Relaxed crystal structures

VTe (P63/mmc), relaxed in r2SCAN+rVV10:
{"group": "P6_3/mmc", "cell": {"a": 4.19, "c": 5.931}, "sites": [["V", "2a", 0, 0, 0], ["Te", "2c", "1/3", "2/3", 0.25]]}

TiVTe2 (P63/mmc), relaxed in r2SCAN+rVV10:
{"group": "P6_3/mmc", "cell": {"a": 3.879, "c": 13.784}, "sites": [["V", "2a", 0, 0, 0], ["Ti", "2b", 0, 0, 0.25], ["Te", "4f", "1/3", "2/3", 0.1212]]}

KV3Te3 (P-1), relaxed in r2SCAN+rVV10:
{"group": "P-1", "cell": {"a": 4.597, "b": 9.535, "c": 9.541, "alpha": 60.21, "beta": 88.66, "gamma": 88.95}, "sites": [["K", "2i", 0.2479, 0.325, 0.3356], ["V", "2i", 0.2387, 0.1509, 0.8166], ["V", "2i", 0.2391, 0.8093, 0.0373], ["V", "2i", 0.2822, 0.0292, 0.1184], ["Te", "2i", 0.2416, 0.9347, 0.711], ["Te", "2i", 0.2549, 0.3644, 0.9334], ["Te", "2i", 0.2598, 0.7051, 0.3611]]}

KV3Te3 (P21/m), no spin, relaxed in r2SCAN+rVV10:
{"group": "P2_1/m", "cell": {"a": 9.45, "b": 4.494, "c": 9.473, "beta": 119.06}, "sites": [["K", "2e", 0.1528, 0.25, 0.3218], ["V", "2e", 0.3578, 0.25, 0.8097], ["V", "2e", 0.4767, 0.25, 0.1607], ["V", "2e", 0.6281, 0.25, 0.0234], ["Te", "2e", 0.1602, 0.25, 0.9425], ["Te", "2e", 0.5706, 0.25, 0.6993], ["Te", "2e", 0.7997, 0.25, 0.3643]]}

V4SbTe3 (P63/mmc), relaxed in r2SCAN+rVV10:
{"group": "P6_3/mmc", "cell": {"a": 8.353, "c": 5.814}, "sites": [["V", "2a", 0, 0, 0], ["V", "6g", 0.5, 0, 0], ["Sb", "2d", "2/3", "1/3", 0.25], ["Te", "6h", 0.1676, 0.3352, 0.25]]}

Ti4VTe4 (I4/m), relaxed in r2SCAN+rVV10:
{"group": "I4/m", "cell": {"a": 10.034, "c": 3.781}, "sites": [["V", "2a", 0, 0, 0], ["Ti", "8h", 0.321, 0.3893, 0], ["Te", "8h", 0.0639, 0.2782, 0]]}

MnV4Te4 (Cm), relaxed in r2SCAN+rVV10:
{"group": "Cm", "cell": {"a": 14.077, "b": 3.995, "c": 9.73, "beta": 133.46}, "sites": [["Mn", "2a", 0, 0, 0], ["V", "2a", 0.316, 0, 0.7117], ["V", "2a", 0.3962, 0, 0.0567], ["V", "2a", 0.5758, 0, 0.8974], ["V", "2a", 0.6708, 0, 0.2701], ["Te", "2a", 0.0635, 0, 0.3405], ["Te", "2a", 0.2594, 0, 0.1764], ["Te", "2a", 0.7209, 0, 0.7952], ["Te", "2a", 0.9156, 0, 0.6322]]}

ScVTe2 (P-3m1), relaxed in r2SCAN+rVV10:
{"group": "P-3m1", "cell": {"a": 4.132, "c": 6.491}, "sites": [["V", "1a", 0, 0, 0], ["Sc", "1b", 0, 0, 0.5], ["Te", "2d", "1/3", "2/3", 0.233]]}

RhVTe2 (P21/m), relaxed in r2SCAN+rVV10:
{"group": "P2_1/m", "cell": {"a": 5.832, "b": 4.101, "c": 6.994, "beta": 90.05}, "sites": [["Rh", "2e", 0.0145, 0.25, 0.2603], ["V", "2e", 0.5025, 0.25, 0.2309], ["Te", "2e", 0.227, 0.25, 0.9077], ["Te", "2e", 0.7482, 0.25, 0.5787]]}

LiV3Te4 (P63/mmc), relaxed in r2SCAN+rVV10:
{"group": "P6_3/mmc", "cell": {"a": 8.29, "c": 6.031}, "sites": [["Li", "2a", 0, 0, 0], ["V", "6g", 0.5, 0, 0], ["Te", "2d", "2/3", "1/3", 0.25], ["Te", "6h", 0.1696, 0.3392, 0.25]]}
